Relaxed structures: SrZrO3/K0.5Na0.5SbO3 on KTaO3(001)

Each layer is strained to the substrate's lattice, and an alloy is one ordered cell. In a superlattice, the layers' middles were held while the interfaces relaxed.

Bulk SrZrO3, strained in its (001) plane, started from a⁻a⁻c⁺ tilts (SrZrO3), relaxed in r2SCAN:
{"group": "Pnma", "cell": {"a": 5.643, "b": 8.411, "c": 5.643}, "sites": [["O", "4c", 0.014, 0.25, 0.0576], ["O", "8d", 0.1954, 0.0304, 0.6954], ["Sr", "4c", 0.0274, 0.75, 0.4974], ["Zr", "4a", 0, 0, 0]]}

A superlattice of the two layers (5 K, 6 Na, 72 O, 11 Sb, 13 Sr and 13 Zr atoms), relaxed in r2SCAN:
120
Lattice="5.643 0 0 0 5.643 0 0 -0.044 48.8859" pbc="T T T"
O 4.49 4.073 0.075
O 0.15 0.266 1.907
K 2.871 5.614 1.908
O 2.624 2.693 1.981
Na 0.061 2.766 2.093
O 4.373 4.111 3.618
Sb 0.005 0.008 3.877
O 4.149 1.323 3.885
Sb 2.822 2.824 3.898
O 1.501 4.335 3.874
O 1.26 1.559 4.168
K 2.803 0.025 5.825
Na 5.596 2.879 5.834
O 3.105 2.989 5.835
O 5.478 5.368 5.835
O 1.273 1.548 7.488
Sb 0 0 7.778
O 4.14 1.319 7.787
Sb 2.821 2.821 7.778
O 1.503 4.324 7.768
O 4.37 4.095 8.067
O 0.175 0.277 9.722
O 2.533 2.658 9.722
Na 0.045 2.768 9.722
K 2.842 5.619 9.722
O 4.37 4.095 11.377
Sb 0 0 11.667
O 4.14 1.319 11.657
Sb 2.821 2.821 11.667
O 1.503 4.324 11.676
O 1.273 1.548 11.956
K 2.801 0.024 13.611
Na 5.598 2.875 13.611
O 3.11 2.985 13.611
O 5.468 5.366 13.611
O 1.273 1.548 15.269
Sb 5.642 0.001 15.557
O 4.146 1.328 15.573
Sb 2.82 2.822 15.557
O 1.493 4.318 15.554
O 4.363 4.101 15.841
Na 0.055 2.757 17.42
O 0.175 0.292 17.509
O 2.518 2.656 17.509
K 2.845 5.615 17.493
O 4.437 4.026 19.099
O 4.066 1.217 19.503
Sb 2.849 2.821 19.454
O 1.604 4.398 19.519
Sb 5.641 5.614 19.454
O 1.297 1.523 19.792
O 3.078 2.993 21.372
O 5.458 5.391 21.372
Sr 2.764 0.061 21.506
Na 5.592 2.873 21.491
O 1.094 1.725 23.255
Zr 5.633 0.004 23.514
O 3.884 1.079 23.546
Zr 2.812 2.831 23.515
O 1.746 4.583 23.528
O 4.514 3.948 23.79
Sr 2.816 0 25.598
O 0.149 0.145 25.612
O 2.648 2.687 25.611
Sr 0.029 2.79 25.62
O 3.897 4.559 27.595
Zr 0.013 -0.005 27.725
O 4.598 1.762 27.708
Zr 2.82 2.797 27.726
O 1.056 3.862 27.758
O 1.786 1.026 27.871
Sr 5.633 2.814 29.839
O 2.911 2.856 29.847
Sr 2.865 5.601 29.848
O 5.533 5.595 29.847
O 1.045 1.76 31.913
O 1.777 4.581 31.913
Zr 0 -0.017 31.965
O 3.866 1.028 32.016
Zr 2.821 2.805 31.965
O 4.598 3.849 32.016
O 0.083 -0.02 34.08
Sr 2.802 -0.02 34.08
Sr 0.019 2.801 34.08
O 2.738 2.801 34.08
O 4.598 1.753 36.143
O 3.866 4.575 36.143
Zr 0 -0.024 36.195
O 1.777 1.021 36.247
Zr 2.821 2.798 36.195
O 1.045 3.843 36.247
Sr 2.841 -0.027 38.31
O 5.56 -0.027 38.31
O 2.905 2.794 38.31
Sr 5.624 2.794 38.31
Zr 0 -0.026 40.42
O 1.041 1.749 40.354
Zr 2.819 2.788 40.425
O 1.773 4.564 40.388
O 3.867 1.012 40.46
O 4.591 3.844 40.508
O 0.114 0.031 42.548
Sr 2.789 -0.012 42.528
O 2.733 2.71 42.537
Sr 0.012 2.771 42.545
O 3.871 4.561 44.506
Zr 0 5.595 44.644
O 4.595 1.723 44.65
Zr 2.829 2.789 44.654
O 1.047 3.826 44.659
O 1.758 1.022 44.792
O 2.969 2.92 46.742
Sr 5.638 2.786 46.772
O 5.521 5.441 46.783
Sr 2.845 5.579 46.762
O 1.276 1.431 48.506
O 4.15 1.163 48.668
O 1.549 4.362 48.685
Zr 2.85 2.766 48.846
Sb 0.028 5.586 48.809
